Relaxed surfaces of NbTi3Al2Mn6 (P3m1)

Miller indices refer to the conventional cell with roughly a = 5.0 Å, c = 8.2 Å. A slab's termination, or an adsorbate's site, needn't be the most stable one. Unless it was free, the lattice is the bulk crystal's, which may come from another functional.

A (10-10) slab (6 Al, 18 Mn, 3 Nb and 9 Ti atoms, net moment 0.2 μB), relaxed in r2SCAN with the first 12 atoms held:
36
Lattice="5.1174 0 0 0 8.1682 0 0 0 26.1071" pbc="T T F"
Mn 0 6.185 11.581
Ti 2.559 4.678 11.682
Ti 2.559 7.67 11.681
Mn 1.314 2.09 12.341
Mn 3.803 2.09 12.341
Al 0 4.134 13.041
Al 0 0.048 13.073
Mn 1.318 6.165 13.758
Mn 3.8 6.165 13.758
Nb 2.559 0.611 14.421
Ti 2.559 3.611 14.405
Mn 0 2.105 14.526
Mn 2.559 6.185 7.207
Ti 0 4.766 7.7
Ti 0 7.649 7.696
Mn 1.22 2.072 8.18
Mn 3.897 2.072 8.18
Al 2.559 4.156 8.869
Al 2.559 8.165 8.91
Mn 1.234 6.151 9.55
Mn 3.883 6.151 9.55
Ti 0 3.615 10.246
Nb 0 0.552 10.252
Mn 2.559 2.077 10.341
Mn 2.559 6.209 15.772
Ti 0 4.663 15.857
Ti 0 7.724 15.858
Mn 1.246 2.104 16.564
Mn 3.871 2.104 16.564
Al 2.559 0.104 17.238
Al 2.559 4.112 17.207
Mn 1.211 6.192 17.921
Mn 3.906 6.192 17.921
Nb 0 0.631 18.378
Ti 0 3.559 18.38
Mn 2.559 2.104 18.922

A (10-11) slab (6 Al, 18 Mn, 3 Nb and 9 Ti atoms, net moment 3.3 μB), relaxed in r2SCAN with the first 12 atoms held:
36
Lattice="5.1174 0 0 2.5587 9.1575 0 0 0 25.4022" pbc="T T F"
Mn 1.241 3.217 11.128
Mn 3.876 3.217 11.128
Al 2.559 5.353 11.458
Mn 3.873 7.504 11.742
Mn 6.362 7.504 11.742
Ti 2.559 0.949 12.341
Mn 5.117 2.335 12.941
Nb 5.117 5.237 12.915
Al 2.559 9.001 13.299
Ti 2.559 3.61 13.709
Mn 2.559 6.518 13.692
Ti 5.117 7.912 14.274
Mn 3.884 4.905 7.433
Mn 6.351 4.905 7.433
Al 5.117 7.125 7.613
Mn 1.253 0.155 8.018
Mn 3.864 0.155 8.018
Ti 5.117 2.795 8.79
Nb 2.559 7.04 9.1
Mn 2.559 4.227 9.251
Al 2.559 1.712 9.593
Mn 5.117 8.324 9.914
Ti 5.117 5.485 9.996
Ti 5.117 0.606 10.56
Mn 1.298 1.301 14.933
Mn 3.819 1.301 14.933
Al 5.117 3.498 15.132
Mn 3.809 5.601 15.514
Mn 6.426 5.601 15.514
Ti 2.559 8.145 15.954
Nb 2.559 3.285 16.528
Mn 2.559 0.372 16.836
Ti 5.117 1.771 17.208
Al 5.117 7.054 17.152
Mn 5.117 4.439 17.56
Ti 2.559 5.824 17.724

A (01-11) slab (6 Al, 18 Mn, 3 Nb and 9 Ti atoms, net moment 1.7 μB), relaxed in r2SCAN with the first 12 atoms held:
36
Lattice="5.1174 0 0 -2.5587 9.2039 0 0 0 25.348" pbc="T T F"
Ti 0 0.818 11.11
Ti 0 5.717 11.664
Mn 0 8.654 11.697
Al 2.559 1.938 12.101
Mn 2.559 4.432 12.457
Ti 2.559 7.359 12.474
Nb 0 3.053 13.044
Mn 1.241 0.424 13.644
Mn 3.876 0.424 13.644
Al 0 7.493 13.931
Mn -1.314 5.354 14.238
Mn 1.314 5.354 14.238
Ti 0 8.098 7.699
Mn 2.559 6.547 7.877
Ti 2.559 3.848 8.229
Al 0 0.016 8.295
Mn 0 2.475 8.618
Ti 0 5.412 8.917
Nb 2.559 1.093 9.411
Mn -1.246 7.713 9.891
Mn 1.246 7.713 9.891
Al 2.559 5.609 10.282
Mn 1.265 3.425 10.476
Mn 3.852 3.425 10.476
Ti 2.559 2.749 14.799
Ti 2.559 7.612 15.384
Mn 0 1.317 15.459
Al 0 3.86 15.798
Mn 0 6.369 16.149
Ti 2.559 0.016 16.211
Nb 2.559 4.83 16.653
Mn 1.328 2.292 17.346
Mn 3.789 2.292 17.346
Al 0 0.065 17.763
Mn -1.326 7.032 17.984
Mn 1.326 7.032 17.984

A (11-22) slab (10 Al, 30 Mn, 5 Nb and 15 Ti atoms, net moment 0.7 μB), relaxed in r2SCAN with the first 22 atoms held:
60
Lattice="8.7458 0 0 0.2615 9.5046 0 0 0 24.5767" pbc="T T F"
Mn 5.768 3.984 10.84
Mn 7.283 8.742 10.864
Ti 2.668 0.552 11.605
Ti 1.375 5.266 11.653
Al 8.516 0.992 11.903
Mn 3.455 3.338 11.925
Mn 7.823 3.412 11.866
Al 4.29 5.729 11.927
Mn 5.098 8.132 11.889
Mn 0.738 8.085 11.972
Ti 5.621 1.448 12.218
Nb 7.183 6.226 12.176
Mn 1.276 2.73 12.948
Mn 2.791 7.488 12.972
Ti 7.184 8.803 13.713
Ti 5.629 4.012 13.761
Mn 7.709 2.084 14.033
Mn 3.331 2.158 13.973
Al 8.544 4.475 14.035
Mn 0.606 6.878 13.997
Al 4.286 9.243 14.011
Mn 4.992 6.831 14.08
Mn 0.579 1.013 7.589
Mn 5.225 1.253 7.613
Ti 2.85 3.001 7.637
Al 8.589 3.436 7.64
Mn 3.775 5.86 7.577
Mn 7.764 6.036 7.569
Ti 1.694 7.717 7.637
Al 4.584 8.238 7.627
Ti 5.856 3.91 8.226
Nb 7.418 8.719 8.228
Mn 1.416 5.26 8.6
Mn 2.768 0.523 8.719
Ti 7.161 1.796 9.597
Ti 5.862 6.565 9.641
Mn 3.558 4.658 9.69
Mn 0.809 9.383 9.746
Mn 7.915 4.583 9.795
Al 8.78 6.944 9.847
Mn 5.205 9.315 9.842
Al 4.271 2.218 9.85
Ti 1.369 2.714 10.092
Nb 2.92 7.494 10.06
Ti 1.146 0.171 14.326
Nb 2.689 4.96 14.31
Mn 5.505 1.489 15.002
Mn 7.063 6.22 15.044
Ti 1.142 2.737 15.716
Ti 2.7 7.573 15.762
Nb 6.899 3.719 16.127
Mn 3.257 0.767 16.179
Mn 7.559 0.919 16.164
Al 4.127 3.216 16.222
Mn 4.848 5.633 16.189
Al 8.535 7.978 16.16
Ti 5.603 8.448 16.198
Mn 0.445 5.464 16.255
Mn 1.019 0.262 17.198
Mn 2.578 5.039 17.24

A (11-20) slab (10 Al, 30 Mn, 5 Nb and 15 Ti atoms, net moment 4.3 μB), relaxed in r2SCAN with the first 16 atoms held:
60
Lattice="8.1682 0 0 -0.0261 8.7457 0 0 0 26.9895" pbc="T T F"
Mn 6.159 0.941 12.205
Mn 2.037 8.17 12.242
Mn 2.053 3.784 12.338
Mn 6.113 5.309 12.295
Al 0.022 0.226 13.515
Al 4.107 0.242 13.486
Mn 2.064 1.731 13.502
Ti 4.651 3.139 13.52
Ti 7.644 3.14 13.519
Nb 0.559 6.081 13.472
Ti 3.559 6.088 13.458
Mn 6.113 7.488 13.484
Mn 6.139 1.055 14.747
Mn 2.064 3.916 14.695
Mn 6.159 5.433 14.658
Mn 2.053 8.276 14.79
Mn 2.01 3.887 7.343
Mn 6.128 4.879 7.306
Al 4.106 0.06 8.517
Al -0.025 8.732 8.544
Mn 2.052 1.535 8.63
Mn 6.073 7.245 8.643
Nb 0.495 5.822 8.748
Ti 3.516 5.912 8.651
Ti 4.583 2.924 8.763
Ti 7.609 2.942 8.772
Mn 2.035 3.749 9.775
Mn 6.145 5.191 9.767
Mn 2.04 7.981 9.799
Mn 6.144 0.804 9.85
Nb 0.556 1.601 11.022
Ti 3.55 1.615 11.042
Mn 6.103 3.002 11.061
Al -0.009 4.463 11.103
Al 4.081 4.5 11.063
Mn 2.02 5.966 11.089
Ti 4.623 7.387 11.066
Ti 7.624 7.363 11.074
Nb 0.583 1.83 15.933
Ti 3.601 1.853 15.922
Mn 6.129 3.244 15.911
Al 0.026 4.715 15.95
Al 4.099 4.75 15.883
Mn 2.048 6.231 15.917
Ti 7.613 7.609 15.943
Ti 4.627 7.609 15.958
Mn 2.041 8.429 17.123
Mn 6.166 1.198 17.18
Mn 2.115 4.046 17.323
Mn 6.109 5.443 17.283
Ti 4.662 3.431 18.211
Ti 3.601 6.287 18.208
Nb 0.54 6.395 18.18
Ti 7.667 3.249 18.279
Al 4.101 0.41 18.396
Mn 2.043 1.951 18.439
Mn 6.135 7.66 18.378
Al 0.024 0.407 18.494
Mn 1.518 4.453 19.749
Mn 6.656 5.306 19.734

A (01-12) slab (8 Al, 24 Mn, 4 Nb and 12 Ti atoms, net moment 4.7 μB), relaxed in r2SCAN with the first 18 atoms held:
48
Lattice="5.1174 0 0 0 11.7404 0 0 0 26.1958" pbc="T T F"
Ti 0 1.647 11.084
Mn 2.559 5.502 11.217
Al 0 8.872 11.645
Al 2.559 3.024 11.669
Mn 2.559 0.536 12.075
Nb 0 4.38 12.211
Mn 1.314 6.941 12.615
Mn 3.803 6.941 12.615
Ti 2.559 9.481 12.974
Ti 0 11.294 13.222
Mn 1.241 2.077 13.613
Mn 3.876 2.077 13.613
Ti 2.559 4.658 14
Mn 0 8.512 14.133
Al 2.559 0.142 14.561
Al 0 6.034 14.585
Mn 0 3.547 14.991
Nb 2.559 7.391 15.127
Ti 0 5.37 7.669
Mn 1.274 7.86 7.763
Mn 3.843 7.86 7.763
Mn 0 2.493 8.185
Ti 2.559 10.471 8.415
Al 0 0.038 8.654
Al 2.559 5.862 8.66
Mn 0 9.304 9.174
Nb 2.559 1.332 9.399
Mn 1.244 3.951 9.711
Mn 3.874 3.951 9.711
Ti 0 6.461 10.077
Ti 2.559 8.306 10.305
Mn 1.299 10.844 10.696
Mn 3.818 10.844 10.696
Mn 1.261 9.947 15.533
Mn 3.857 9.947 15.533
Ti 0 0.734 15.864
Ti 2.559 2.551 16.116
Mn 1.312 5.101 16.542
Mn 3.805 5.101 16.542
Ti 0 7.695 16.8
Mn 2.559 11.533 17.018
Al 0 3.154 17.551
Al 2.559 9.092 17.62
Nb 0 10.337 17.781
Mn 2.559 6.642 18.045
Mn 1.262 1.139 18.449
Mn 3.855 1.139 18.449
Ti 2.559 3.814 18.47

A (20-21) slab (12 Al, 36 Mn, 6 Nb and 18 Ti atoms, net moment 1.9 μB), relaxed in r2SCAN with the first 26 atoms held:
72
Lattice="5.1174 0 0 2.5587 16.8401 0 0 0 26.5172" pbc="T T F"
Al 2.559 2.938 10.996
Nb 2.559 16.022 11.456
Mn 3.873 9.043 11.842
Mn 6.362 9.043 11.842
Ti 5.117 11.714 11.848
Mn 2.559 0.604 11.929
Al 2.559 6.884 12.043
Mn 2.559 13.199 12.125
Ti 5.117 2.092 12.187
Mn 1.241 4.727 12.196
Mn 3.876 4.727 12.196
Ti 5.117 14.613 12.591
Al 2.559 10.849 13.028
Nb 5.117 7.094 13.489
Mn 1.314 0.114 13.875
Mn 3.803 0.114 13.875
Ti 2.559 2.785 13.881
Mn 2.559 8.515 13.962
Al 2.559 14.795 14.076
Mn 5.117 4.27 14.158
Ti 5.117 10.003 14.22
Mn 3.876 12.638 14.229
Mn 6.358 12.638 14.229
Ti 2.559 5.684 14.624
Al 5.117 1.92 15.061
Nb 5.117 15.005 15.522
Nb 2.559 0.365 7.743
Mn 5.117 2.145 7.651
Mn 3.813 9.974 7.843
Mn 6.421 9.974 7.843
Al 5.117 7.725 7.884
Mn 5.117 14.423 7.893
Ti 2.559 12.81 8.045
Mn 1.261 5.468 8.056
Mn 3.857 5.468 8.056
Ti 2.559 3.091 8.238
Ti 2.559 15.787 8.696
Al 5.117 11.909 8.953
Nb 2.559 7.968 9.345
Mn 1.237 1.136 9.742
Mn 3.88 1.136 9.742
Ti 5.117 3.8 9.857
Mn 5.117 9.439 9.872
Mn 2.559 5.309 10.095
Mn 3.799 13.673 10.133
Mn 6.436 13.673 10.133
Al 5.117 15.808 10.091
Ti 2.559 11.005 10.182
Ti 5.117 6.693 10.579
Ti 2.559 10.682 15.852
Al 5.117 5.911 16.047
Mn 1.315 8.027 15.951
Mn 3.803 8.027 15.951
Mn 2.559 16.403 16.006
Mn 5.117 12.248 16.211
Ti 2.559 1.089 16.279
Mn 1.303 3.746 16.257
Mn 3.814 3.746 16.257
Ti 2.559 13.657 16.646
Al 5.117 9.817 17.061
Nb 2.559 6.091 17.4
Ti 5.117 1.788 17.964
Mn 3.862 16.123 17.958
Mn 6.373 16.123 17.958
Ti 2.559 9.048 18.079
Mn 5.117 7.41 18.201
Al 5.117 13.91 18.215
Mn 2.559 3.384 18.333
Mn 3.791 11.667 18.252
Mn 6.444 11.667 18.252
Ti 5.117 4.672 18.43
Al 2.559 1.078 19.192

A (11-21) slab (10 Al, 30 Mn, 5 Nb and 15 Ti atoms, net moment 3.9 μB), relaxed in r2SCAN with the first 21 atoms held:
60
Lattice="8.7458 0 0 -4.23 8.5155 0 0 0 26.5516" pbc="T T F"
Ti 6.923 1.33 11.343
Al 4.025 1.831 11.523
Ti 1.13 2.35 11.715
Mn 5.531 3.773 12.105
Mn -3.885 8.051 12.095
Mn 0.5 8.026 12.187
Ti 1.138 5.216 12.575
Al 4.052 5.732 12.726
Nb -1.8 6.275 12.844
Mn -1.16 3.472 13.24
Mn 3.218 3.416 13.316
Mn 2.554 7.695 13.303
Ti 2.431 0.637 13.695
Al -0.467 1.137 13.875
Ti 5.384 1.657 14.067
Mn 0.369 7.358 14.447
Mn 1.039 3.079 14.457
Mn 4.755 7.333 14.539
Ti 5.392 4.523 14.927
Al -0.439 5.039 15.078
Nb 2.454 5.582 15.197
Mn 0.84 0.956 7.314
Mn 4.56 1.308 7.371
Al 4.345 7.075 7.979
Ti 1.44 6.625 8.102
Mn 3.608 4.647 8.401
Mn -1.267 5.018 8.41
Nb -1.521 7.785 8.412
Mn 6.957 0.579 8.516
Al -0.32 2.578 9.101
Ti 2.651 2.091 9.168
Ti 5.599 2.943 9.488
Mn 4.751 0.242 9.653
Mn 1.259 4.48 9.678
Mn 0.428 0.249 9.814
Ti 5.622 5.976 10.322
Al -0.191 6.41 10.411
Nb 2.683 6.972 10.476
Mn 3.347 4.179 10.832
Mn -1.07 4.11 10.942
Mn -1.701 8.401 10.958
Mn 3.118 2.831 15.581
Mn -1.962 6.989 15.641
Mn -1.244 2.737 15.701
Al 3.777 0.458 16.124
Ti 2.422 8.459 16.081
Ti 0.905 0.955 16.37
Mn 5.283 2.391 16.761
Mn 4.605 6.675 16.83
Mn 0.186 6.623 17.011
Ti 0.926 3.824 17.171
Nb -2.04 4.83 17.335
Al 3.922 4.376 17.487
Mn 2.98 2.004 17.985
Mn 7.336 2.078 18.026
Mn 2.286 6.285 18.105
Ti -2.012 7.93 18.199
Ti 5.065 0.308 18.515
Al 3.854 8.237 18.65
Mn 0.795 1.759 19.192
